Relaxed structures from a DFT study of the reaction SiH2Cl* → SiH2* + Cl* (decomposition of an adsorbed fragment; the group's Cl moves to a surface Si atom that is three or more bonds from its site, and its Si atom bonds to a surface Si atom that is bonded to its site) at two neighbouring rebonded atoms at a step's foot (Si-SiH2Cl and Si-Cl) on otherwise clean Si(001)-2×1 with rebonded SB steps

They can include metastable forms and reference structures, such as a clean host or a free molecule. Learned potentials proposed many of the starting structures, and made any amorphous part.

A slab (Cl2H66Si205, net moment 2 μB), relaxed in r2SCAN+rVV10 with the first 128 atoms held:
273
Lattice="15.3748 0 0 0 30.7495 0 0 0 25" pbc="T T F"
H 1.922 0.789 6
H 5.766 0.789 6
H 9.609 0.789 6
H 13.453 0.789 6
H 1.922 3.055 6
H 5.766 3.055 6
H 9.609 3.055 6
H 13.453 3.055 6
H 1.922 4.633 6
H 5.766 4.633 6
H 9.609 4.633 6
H 13.453 4.633 6
H 1.922 6.899 6
H 5.766 6.899 6
H 9.609 6.899 6
H 13.453 6.899 6
H 1.922 8.476 6
H 5.766 8.476 6
H 9.609 8.476 6
H 13.453 8.476 6
H 1.922 10.742 6
H 5.766 10.742 6
H 9.609 10.742 6
H 13.453 10.742 6
H 1.922 12.32 6
H 5.766 12.32 6
H 9.609 12.32 6
H 13.453 12.32 6
H 1.922 14.586 6
H 5.766 14.586 6
H 9.609 14.586 6
H 13.453 14.586 6
H 1.922 16.164 6
H 5.766 16.164 6
H 9.609 16.164 6
H 13.453 16.164 6
H 1.922 18.43 6
H 5.766 18.43 6
H 9.609 18.43 6
H 13.453 18.43 6
H 1.922 20.007 6
H 5.766 20.007 6
H 9.609 20.007 6
H 13.453 20.007 6
H 1.922 22.273 6
H 5.766 22.273 6
H 9.609 22.273 6
H 13.453 22.273 6
H 1.922 23.851 6
H 5.766 23.851 6
H 9.609 23.851 6
H 13.453 23.851 6
H 1.922 26.117 6
H 5.766 26.117 6
H 9.609 26.117 6
H 13.453 26.117 6
H 1.922 27.695 6
H 5.766 27.695 6
H 9.609 27.695 6
H 13.453 27.695 6
H 1.922 29.961 6
H 5.766 29.961 6
H 9.609 29.961 6
H 13.453 29.961 6
Si 1.922 1.922 6.968
Si 5.766 1.922 6.968
Si 9.609 1.922 6.968
Si 13.453 1.922 6.968
Si 1.922 5.766 6.968
Si 5.766 5.766 6.968
Si 9.609 5.766 6.968
Si 13.453 5.766 6.968
Si 1.922 9.609 6.968
Si 5.766 9.609 6.968
Si 9.609 9.609 6.968
Si 13.453 9.609 6.968
Si 1.922 13.453 6.968
Si 5.766 13.453 6.968
Si 9.609 13.453 6.968
Si 13.453 13.453 6.968
Si 1.922 17.297 6.968
Si 5.766 17.297 6.968
Si 9.609 17.297 6.968
Si 13.453 17.297 6.968
Si 1.922 21.14 6.968
Si 5.766 21.14 6.968
Si 9.609 21.14 6.968
Si 13.453 21.14 6.968
Si 1.922 24.984 6.968
Si 5.766 24.984 6.968
Si 9.609 24.984 6.968
Si 13.453 24.984 6.968
Si 1.922 28.828 6.968
Si 5.766 28.828 6.968
Si 9.609 28.828 6.968
Si 13.453 28.828 6.968
Si 0 1.922 8.327
Si 3.844 1.922 8.327
Si 7.687 1.922 8.327
Si 11.531 1.922 8.327
Si 0 5.766 8.327
Si 3.844 5.766 8.327
Si 7.687 5.766 8.327
Si 11.531 5.766 8.327
Si 0 9.609 8.327
Si 3.844 9.609 8.327
Si 7.687 9.609 8.327
Si 11.531 9.609 8.327
Si 0 13.453 8.327
Si 3.844 13.453 8.327
Si 7.687 13.453 8.327
Si 11.531 13.453 8.327
Si 0 17.297 8.327
Si 3.844 17.297 8.327
Si 7.687 17.297 8.327
Si 11.531 17.297 8.327
Si 0 21.14 8.327
Si 3.844 21.14 8.327
Si 7.687 21.14 8.327
Si 11.531 21.14 8.327
Si 0 24.984 8.327
Si 3.844 24.984 8.327
Si 7.687 24.984 8.327
Si 11.531 24.984 8.327
Si 0 28.828 8.327
Si 3.844 28.828 8.327
Si 7.687 28.828 8.327
Si 11.531 28.828 8.327
Si 3.842 3.833 9.615
Si 11.532 3.833 9.616
Si 0 3.854 9.616
Si 7.687 3.852 9.616
Si 3.897 11.526 9.636
Si 7.676 11.525 9.627
Si 11.523 11.525 9.634
Si 15.353 11.525 9.619
Si 3.852 26.915 9.616
Si 7.657 26.915 9.604
Si 11.548 26.912 9.618
Si 15.352 26.916 9.622
Si 3.864 15.377 9.678
Si 7.659 15.375 9.682
Si 11.539 15.375 9.685
Si 15.352 15.374 9.682
Si 3.874 19.219 9.713
Si 7.662 19.22 9.713
Si 11.573 19.224 9.707
Si 15.356 19.222 9.713
Si 3.867 23.063 9.671
Si 7.674 23.063 9.674
Si 11.568 23.063 9.667
Si 15.364 23.062 9.671
Si 3.817 7.689 9.767
Si 7.681 7.702 9.771
Si 11.548 7.69 9.769
Si 15.37 7.71 9.782
Si 0 30.733 9.799
Si 3.843 30.725 9.785
Si 7.691 30.732 9.796
Si 11.535 30.726 9.783
Si 9.591 26.979 10.85
Si 1.922 3.843 10.94
Si 5.764 3.832 10.937
Si 9.609 3.832 10.938
Si 13.453 3.845 10.941
Si 1.931 11.478 10.859
Si 9.586 11.478 10.93
Si 1.918 26.966 10.882
Si 5.809 11.557 11.018
Si 13.44 11.573 10.961
Si 1.923 15.353 10.976
Si 9.594 15.352 10.991
Si 1.928 19.212 11.024
Si 9.625 19.242 11.001
Si 1.928 23.09 10.969
Si 9.628 23.094 10.954
Si 5.759 26.883 10.951
Si 13.448 26.885 10.973
Si 5.758 15.407 11.098
Si 13.443 15.412 11.091
Si 5.769 23.035 11.077
Si 13.467 23.035 11.079
Si 1.907 7.724 11.226
Si 5.729 7.699 11.175
Si 9.63 7.681 11.173
Si 13.456 7.746 11.229
Si 5.766 19.221 11.18
Si 13.464 19.237 11.177
Si 1.929 30.709 11.234
Si 5.762 30.692 11.229
Si 9.622 30.71 11.227
Si 13.447 30.691 11.237
Si 1.928 13.361 12.185
Si 1.922 25.072 12.191
Si 9.621 25.086 12.163
Si 9.554 13.38 12.266
Si 1.931 17.255 12.332
Si 9.611 17.295 12.302
Si 1.929 21.182 12.31
Si 9.637 21.199 12.308
Si 5.769 25.002 12.346
Si 5.862 5.672 12.444
Si 9.503 5.665 12.448
Si 13.421 13.449 12.373
Si 5.782 13.462 12.416
Si 13.446 24.995 12.352
Si 2.03 2.014 12.462
Si 5.66 2 12.46
Si 9.718 2.009 12.464
Si 13.347 2.007 12.459
Si 1.811 5.674 12.462
Si 13.555 5.684 12.459
Si 5.728 9.716 12.484
Si 9.6 9.696 12.464
Si 1.893 9.801 12.495
Si 13.453 9.832 12.527
Si 13.471 17.282 12.55
Si 1.93 28.646 12.529
Si 5.759 28.618 12.526
Si 9.64 28.642 12.495
Si 5.782 17.274 12.577
Si 5.768 21.187 12.552
Si 13.456 21.193 12.567
Si 13.446 28.622 12.556
Si -0.001 2.904 13.194
Si 7.687 2.907 13.189
Si 3.84 4.78 13.194
Si 11.53 4.783 13.194
Si 3.787 13.028 13.586
Si 11.459 13.038 13.634
Si 0.044 13.059 13.568
Si 11.469 25.344 13.578
Si 0.044 25.387 13.57
Si 3.799 25.389 13.572
Si 7.737 25.443 13.56
Si 3.816 10.519 13.697
Si 11.479 10.504 13.701
Si 0.004 10.593 13.7
Si 11.52 27.82 13.689
Si 0.016 27.862 13.683
Si 3.836 27.858 13.699
Si 7.722 27.899 13.658
Si 7.668 9.747 13.779
Si 7.734 13.48 13.76
Si 0.106 17.146 13.828
Si 3.755 17.136 13.835
Si 11.449 17.245 13.795
Si 7.821 17.259 13.828
Si 0.113 21.283 13.811
Si 3.745 21.285 13.811
Si 7.8 21.321 13.79
Si 11.436 21.392 13.829
Si 3.846 2.553 13.912
Si 11.534 2.556 13.913
Si 7.681 5.143 13.898
Si 15.369 5.131 13.908
Si 10.553 15.109 14.494
Si 8.664 23.461 14.474
Si 3.059 15.005 14.745
Si 0.788 23.417 14.704
Si 3.074 23.417 14.713
Si 0.759 15.015 14.753
Si 0.789 19.214 14.792
Si 3.054 19.209 14.772
Si 8.476 19.305 14.823
Si 10.757 19.308 14.767
Si 10.895 23.458 14.994
Si 8.346 15.326 15.107
Si 7.693 11.604 15.17
Cl 3.784 9.787 15.642
Cl 11.502 9.768 15.643
H 8.904 11.619 16.034
H 6.478 11.669 16.028

A slab (Cl2H66Si205, net moment 2 μB), relaxed in r2SCAN+rVV10 with the first 128 atoms held:
273
Lattice="15.3748 0 0 0 30.7495 0 0 0 25" pbc="T T F"
H 1.922 0.789 6
H 5.766 0.789 6
H 9.609 0.789 6
H 13.453 0.789 6
H 1.922 3.055 6
H 5.766 3.055 6
H 9.609 3.055 6
H 13.453 3.055 6
H 1.922 4.633 6
H 5.766 4.633 6
H 9.609 4.633 6
H 13.453 4.633 6
H 1.922 6.899 6
H 5.766 6.899 6
H 9.609 6.899 6
H 13.453 6.899 6
H 1.922 8.476 6
H 5.766 8.476 6
H 9.609 8.476 6
H 13.453 8.476 6
H 1.922 10.742 6
H 5.766 10.742 6
H 9.609 10.742 6
H 13.453 10.742 6
H 1.922 12.32 6
H 5.766 12.32 6
H 9.609 12.32 6
H 13.453 12.32 6
H 1.922 14.586 6
H 5.766 14.586 6
H 9.609 14.586 6
H 13.453 14.586 6
H 1.922 16.164 6
H 5.766 16.164 6
H 9.609 16.164 6
H 13.453 16.164 6
H 1.922 18.43 6
H 5.766 18.43 6
H 9.609 18.43 6
H 13.453 18.43 6
H 1.922 20.007 6
H 5.766 20.007 6
H 9.609 20.007 6
H 13.453 20.007 6
H 1.922 22.273 6
H 5.766 22.273 6
H 9.609 22.273 6
H 13.453 22.273 6
H 1.922 23.851 6
H 5.766 23.851 6
H 9.609 23.851 6
H 13.453 23.851 6
H 1.922 26.117 6
H 5.766 26.117 6
H 9.609 26.117 6
H 13.453 26.117 6
H 1.922 27.695 6
H 5.766 27.695 6
H 9.609 27.695 6
H 13.453 27.695 6
H 1.922 29.961 6
H 5.766 29.961 6
H 9.609 29.961 6
H 13.453 29.961 6
Si 1.922 1.922 6.968
Si 5.766 1.922 6.968
Si 9.609 1.922 6.968
Si 13.453 1.922 6.968
Si 1.922 5.766 6.968
Si 5.766 5.766 6.968
Si 9.609 5.766 6.968
Si 13.453 5.766 6.968
Si 1.922 9.609 6.968
Si 5.766 9.609 6.968
Si 9.609 9.609 6.968
Si 13.453 9.609 6.968
Si 1.922 13.453 6.968
Si 5.766 13.453 6.968
Si 9.609 13.453 6.968
Si 13.453 13.453 6.968
Si 1.922 17.297 6.968
Si 5.766 17.297 6.968
Si 9.609 17.297 6.968
Si 13.453 17.297 6.968
Si 1.922 21.14 6.968
Si 5.766 21.14 6.968
Si 9.609 21.14 6.968
Si 13.453 21.14 6.968
Si 1.922 24.984 6.968
Si 5.766 24.984 6.968
Si 9.609 24.984 6.968
Si 13.453 24.984 6.968
Si 1.922 28.828 6.968
Si 5.766 28.828 6.968
Si 9.609 28.828 6.968
Si 13.453 28.828 6.968
Si 0 1.922 8.327
Si 3.844 1.922 8.327
Si 7.687 1.922 8.327
Si 11.531 1.922 8.327
Si 0 5.766 8.327
Si 3.844 5.766 8.327
Si 7.687 5.766 8.327
Si 11.531 5.766 8.327
Si 0 9.609 8.327
Si 3.844 9.609 8.327
Si 7.687 9.609 8.327
Si 11.531 9.609 8.327
Si 0 13.453 8.327
Si 3.844 13.453 8.327
Si 7.687 13.453 8.327
Si 11.531 13.453 8.327
Si 0 17.297 8.327
Si 3.844 17.297 8.327
Si 7.687 17.297 8.327
Si 11.531 17.297 8.327
Si 0 21.14 8.327
Si 3.844 21.14 8.327
Si 7.687 21.14 8.327
Si 11.531 21.14 8.327
Si 0 24.984 8.327
Si 3.844 24.984 8.327
Si 7.687 24.984 8.327
Si 11.531 24.984 8.327
Si 0 28.828 8.327
Si 3.844 28.828 8.327
Si 7.687 28.828 8.327
Si 11.531 28.828 8.327
Si 3.841 3.833 9.615
Si 11.531 3.833 9.616
Si 0 3.854 9.616
Si 7.687 3.851 9.616
Si 3.897 11.526 9.636
Si 7.675 11.525 9.627
Si 11.522 11.526 9.634
Si 15.353 11.525 9.619
Si 3.863 26.915 9.615
Si 7.67 26.915 9.615
Si 11.554 26.915 9.613
Si 15.36 26.916 9.616
Si 3.863 15.377 9.678
Si 7.658 15.375 9.681
Si 11.54 15.375 9.684
Si 15.35 15.374 9.682
Si 3.875 19.22 9.714
Si 7.663 19.221 9.714
Si 11.572 19.225 9.707
Si 15.358 19.221 9.711
Si 3.864 23.062 9.671
Si 7.669 23.062 9.673
Si 11.557 23.062 9.671
Si 15.359 23.062 9.672
Si 3.817 7.689 9.768
Si 7.681 7.702 9.771
Si 11.547 7.69 9.77
Si 15.37 7.71 9.782
Si 0.001 30.734 9.796
Si 3.844 30.725 9.785
Si 7.688 30.733 9.795
Si 11.531 30.725 9.784
Si 1.921 3.843 10.941
Si 5.764 3.831 10.938
Si 9.609 3.831 10.938
Si 13.452 3.845 10.94
Si 1.931 11.476 10.858
Si 9.586 11.478 10.929
Si 1.925 26.963 10.875
Si 9.613 26.959 10.865
Si 5.809 11.558 11.018
Si 13.439 11.574 10.961
Si 1.922 15.351 10.975
Si 9.594 15.353 10.987
Si 1.929 19.211 11.025
Si 9.624 19.246 11.002
Si 1.925 23.087 10.967
Si 9.615 23.089 10.961
Si 5.766 26.877 10.96
Si 13.456 26.88 10.96
Si 5.757 15.407 11.097
Si 13.441 15.413 11.092
Si 5.764 23.03 11.077
Si 13.459 23.032 11.079
Si 1.906 7.724 11.226
Si 5.729 7.7 11.176
Si 9.63 7.681 11.174
Si 13.455 7.746 11.23
Si 5.767 19.223 11.183
Si 13.467 19.232 11.172
Si 1.928 30.71 11.232
Si 5.761 30.689 11.232
Si 9.615 30.705 11.23
Si 13.448 30.693 11.23
Si 1.927 13.359 12.183
Si 1.926 25.07 12.186
Si 9.615 25.072 12.179
Si 9.554 13.381 12.264
Si 1.93 17.253 12.333
Si 9.611 17.295 12.296
Si 1.928 21.181 12.311
Si 9.621 21.198 12.319
Si 5.77 24.994 12.347
Si 13.458 24.996 12.346
Si 5.861 5.671 12.444
Si 9.502 5.664 12.449
Si 13.419 13.449 12.374
Si 5.782 13.462 12.416
Si 2.029 2.013 12.462
Si 5.66 1.999 12.461
Si 9.716 2.007 12.464
Si 13.348 2.006 12.458
Si 1.81 5.674 12.463
Si 13.555 5.683 12.461
Si 5.728 9.718 12.485
Si 9.601 9.697 12.462
Si 1.892 9.8 12.495
Si 13.453 9.833 12.526
Si 1.926 28.644 12.519
Si 5.767 28.618 12.537
Si 9.613 28.638 12.514
Si 13.455 28.622 12.537
Si 5.78 17.274 12.574
Si 13.468 17.282 12.552
Si 5.77 21.186 12.56
Si 13.463 21.186 12.561
Si -0.001 2.905 13.194
Si 7.685 2.906 13.191
Si 3.839 4.781 13.195
Si 11.53 4.783 13.196
Si 3.786 13.028 13.585
Si 11.457 13.039 13.635
Si 0.043 13.06 13.566
Si 0.053 25.389 13.567
Si 3.8 25.385 13.569
Si 7.744 25.395 13.558
Si 11.487 25.392 13.562
Si 3.816 10.518 13.696
Si 11.479 10.505 13.701
Si 0.004 10.594 13.7
Si 0.016 27.864 13.685
Si 3.833 27.858 13.681
Si 7.706 27.862 13.682
Si 11.52 27.861 13.68
Si 7.669 9.754 13.779
Si 7.735 13.487 13.759
Si 0.105 17.144 13.829
Si 3.754 17.137 13.835
Si 11.444 17.247 13.794
Si 7.82 17.266 13.818
Si 0.115 21.284 13.812
Si 3.743 21.283 13.812
Si 11.443 21.323 13.819
Si 7.795 21.358 13.81
Si 3.845 2.552 13.912
Si 11.534 2.554 13.91
Si 7.68 5.141 13.899
Si 15.369 5.132 13.912
Si 10.553 15.114 14.493
Si 3.055 15.006 14.74
Si 0.78 23.418 14.713
Si 3.065 23.415 14.705
Si 10.77 23.442 14.746
Si 0.755 15.014 14.759
Si 0.792 19.213 14.788
Si 3.057 19.209 14.781
Si 8.474 19.318 14.792
Si 10.763 19.283 14.844
Si 8.462 23.459 14.767
Si 8.346 15.335 15.107
Si 7.698 11.61 15.17
Cl 11.503 9.747 15.636
Cl 3.786 9.781 15.64
H 8.91 11.622 16.033
H 6.484 11.675 16.03

A slab (Cl2H66Si205, net moment 2 μB), relaxed in r2SCAN+rVV10 with the first 128 atoms held:
273
Lattice="15.3748 0 0 0 30.7495 0 0 0 25" pbc="T T F"
H 1.922 0.789 6
H 5.766 0.789 6
H 9.609 0.789 6
H 13.453 0.789 6
H 1.922 3.055 6
H 5.766 3.055 6
H 9.609 3.055 6
H 13.453 3.055 6
H 1.922 4.633 6
H 5.766 4.633 6
H 9.609 4.633 6
H 13.453 4.633 6
H 1.922 6.899 6
H 5.766 6.899 6
H 9.609 6.899 6
H 13.453 6.899 6
H 1.922 8.476 6
H 5.766 8.476 6
H 9.609 8.476 6
H 13.453 8.476 6
H 1.922 10.742 6
H 5.766 10.742 6
H 9.609 10.742 6
H 13.453 10.742 6
H 1.922 12.32 6
H 5.766 12.32 6
H 9.609 12.32 6
H 13.453 12.32 6
H 1.922 14.586 6
H 5.766 14.586 6
H 9.609 14.586 6
H 13.453 14.586 6
H 1.922 16.164 6
H 5.766 16.164 6
H 9.609 16.164 6
H 13.453 16.164 6
H 1.922 18.43 6
H 5.766 18.43 6
H 9.609 18.43 6
H 13.453 18.43 6
H 1.922 20.007 6
H 5.766 20.007 6
H 9.609 20.007 6
H 13.453 20.007 6
H 1.922 22.273 6
H 5.766 22.273 6
H 9.609 22.273 6
H 13.453 22.273 6
H 1.922 23.851 6
H 5.766 23.851 6
H 9.609 23.851 6
H 13.453 23.851 6
H 1.922 26.117 6
H 5.766 26.117 6
H 9.609 26.117 6
H 13.453 26.117 6
H 1.922 27.695 6
H 5.766 27.695 6
H 9.609 27.695 6
H 13.453 27.695 6
H 1.922 29.961 6
H 5.766 29.961 6
H 9.609 29.961 6
H 13.453 29.961 6
Si 1.922 1.922 6.968
Si 5.766 1.922 6.968
Si 9.609 1.922 6.968
Si 13.453 1.922 6.968
Si 1.922 5.766 6.968
Si 5.766 5.766 6.968
Si 9.609 5.766 6.968
Si 13.453 5.766 6.968
Si 1.922 9.609 6.968
Si 5.766 9.609 6.968
Si 9.609 9.609 6.968
Si 13.453 9.609 6.968
Si 1.922 13.453 6.968
Si 5.766 13.453 6.968
Si 9.609 13.453 6.968
Si 13.453 13.453 6.968
Si 1.922 17.297 6.968
Si 5.766 17.297 6.968
Si 9.609 17.297 6.968
Si 13.453 17.297 6.968
Si 1.922 21.14 6.968
Si 5.766 21.14 6.968
Si 9.609 21.14 6.968
Si 13.453 21.14 6.968
Si 1.922 24.984 6.968
Si 5.766 24.984 6.968
Si 9.609 24.984 6.968
Si 13.453 24.984 6.968
Si 1.922 28.828 6.968
Si 5.766 28.828 6.968
Si 9.609 28.828 6.968
Si 13.453 28.828 6.968
Si 0 1.922 8.327
Si 3.844 1.922 8.327
Si 7.687 1.922 8.327
Si 11.531 1.922 8.327
Si 0 5.766 8.327
Si 3.844 5.766 8.327
Si 7.687 5.766 8.327
Si 11.531 5.766 8.327
Si 0 9.609 8.327
Si 3.844 9.609 8.327
Si 7.687 9.609 8.327
Si 11.531 9.609 8.327
Si 0 13.453 8.327
Si 3.844 13.453 8.327
Si 7.687 13.453 8.327
Si 11.531 13.453 8.327
Si 0 17.297 8.327
Si 3.844 17.297 8.327
Si 7.687 17.297 8.327
Si 11.531 17.297 8.327
Si 0 21.14 8.327
Si 3.844 21.14 8.327
Si 7.687 21.14 8.327
Si 11.531 21.14 8.327
Si 0 24.984 8.327
Si 3.844 24.984 8.327
Si 7.687 24.984 8.327
Si 11.531 24.984 8.327
Si 0 28.828 8.327
Si 3.844 28.828 8.327
Si 7.687 28.828 8.327
Si 11.531 28.828 8.327
Si 3.85 3.838 9.63
Si 7.687 3.847 9.612
Si 11.53 3.837 9.628
Si 0.001 3.854 9.616
Si 0.002 11.513 9.643
Si 3.83 11.531 9.588
Si 7.709 11.533 9.591
Si 11.538 11.513 9.634
Si 3.829 26.907 9.618
Si 7.638 26.922 9.619
Si 11.516 26.906 9.619
Si 15.326 26.922 9.618
Si 3.859 15.379 9.671
Si 7.669 15.378 9.67
Si 11.547 15.375 9.681
Si 15.354 15.374 9.681
Si 3.873 19.217 9.713
Si 7.658 19.22 9.716
Si 11.56 19.217 9.713
Si 15.343 19.218 9.717
Si 3.883 23.063 9.668
Si 7.681 23.06 9.674
Si 11.572 23.062 9.668
Si 15.368 23.06 9.674
Si 0.009 7.718 9.801
Si 3.822 7.701 9.779
Si 7.699 7.703 9.766
Si 11.532 7.714 9.804
Si 0.003 30.733 9.791
Si 3.846 30.721 9.783
Si 7.69 30.732 9.792
Si 11.532 30.721 9.784
Si 5.768 11.653 10.823
Si 1.92 3.839 10.943
Si 5.781 3.815 10.946
Si 9.597 3.801 10.938
Si 13.458 3.841 10.947
Si 1.947 11.433 10.931
Si 9.6 11.428 10.922
Si 1.887 26.93 10.886
Si 9.573 26.93 10.887
Si 13.454 11.553 10.967
Si 1.925 15.343 10.976
Si 9.601 15.339 10.977
Si 1.923 19.206 11.015
Si 9.611 19.208 11.016
Si 1.944 23.067 10.957
Si 9.633 23.068 10.958
Si 5.726 26.863 10.972
Si 13.414 26.86 10.97
Si 5.765 15.446 11.066
Si 13.449 15.404 11.093
Si 5.785 23.027 11.078
Si 13.472 23.021 11.08
Si 13.462 7.743 11.246
Si 5.765 7.755 11.154
Si 9.594 7.75 11.242
Si 5.763 19.232 11.184
Si 13.448 19.219 11.187
Si 1.929 30.688 11.225
Si 5.761 30.68 11.224
Si 9.62 30.69 11.226
Si 13.453 30.675 11.224
Si 1.928 7.738 11.274
Si 9.603 13.347 12.195
Si 1.938 13.354 12.198
Si 1.913 25.035 12.205
Si 9.602 25.034 12.206
Si 5.768 9.893 12.269
Si 5.773 13.473 12.296
Si 9.603 17.25 12.326
Si 1.927 17.25 12.326
Si 1.939 21.165 12.305
Si 9.627 21.165 12.307
Si 5.704 1.993 12.446
Si 5.796 5.707 12.411
Si 9.581 5.671 12.408
Si 13.444 13.436 12.366
Si 5.79 24.981 12.357
Si 13.477 24.978 12.358
Si 2.017 1.996 12.453
Si 9.675 1.995 12.45
Si 13.364 1.988 12.451
Si 1.803 5.665 12.475
Si 13.575 5.677 12.477
Si 13.467 9.823 12.548
Si 1.839 28.63 12.54
Si 9.526 28.633 12.537
Si 1.989 9.786 12.643
Si 9.517 9.78 12.622
Si 5.774 17.279 12.565
Si 13.458 17.259 12.572
Si 5.753 21.188 12.562
Si 13.441 21.179 12.566
Si 5.869 28.622 12.552
Si 13.557 28.616 12.555
Si 0.001 2.891 13.199
Si 3.815 4.741 13.185
Si 11.57 4.735 13.189
Si 3.849 27.727 13.346
Si 11.532 27.726 13.344
Si 7.686 2.582 13.547
Si 3.836 13.045 13.549
Si 7.687 4.967 13.621
Si 11.475 13.016 13.596
Si 0.058 13.064 13.582
Si 7.712 13.072 13.558
Si 3.8 25.274 13.573
Si 11.488 25.278 13.574
Si 0.038 25.475 13.614
Si 7.724 25.48 13.615
Si 11.498 10.524 13.736
Si 0.024 10.598 13.729
Si 4.032 10.573 13.75
Si 7.497 10.594 13.753
Si 7.79 17.138 13.838
Si 0.112 17.157 13.835
Si 3.754 17.171 13.821
Si 11.428 17.187 13.826
Si 0.107 21.271 13.792
Si 7.792 21.279 13.789
Si 3.731 21.374 13.827
Si 11.419 21.384 13.833
Si 3.857 2.526 13.859
Si 11.527 2.518 13.861
Si 0.001 5.116 13.932
Si 0.028 27.976 13.989
Si 7.715 27.98 13.985
Si 0.953 23.458 14.423
Si 8.641 23.466 14.42
Si 10.603 15.03 14.529
Si 3.084 15.026 14.691
Si 3.067 19.264 14.744
Si 10.727 19.279 14.726
Si 0.79 15.026 14.752
Si 0.797 19.227 14.814
Si 8.463 19.225 14.799
Si 8.354 15.019 14.856
Si 3.18 23.425 15.044
Si 10.869 23.434 15.052
H 5.767 8.386 15.23
Si 5.769 9.877 15.278
Cl 7.706 5.734 15.554
Cl 11.528 9.853 15.703
H 5.766 10.308 16.706
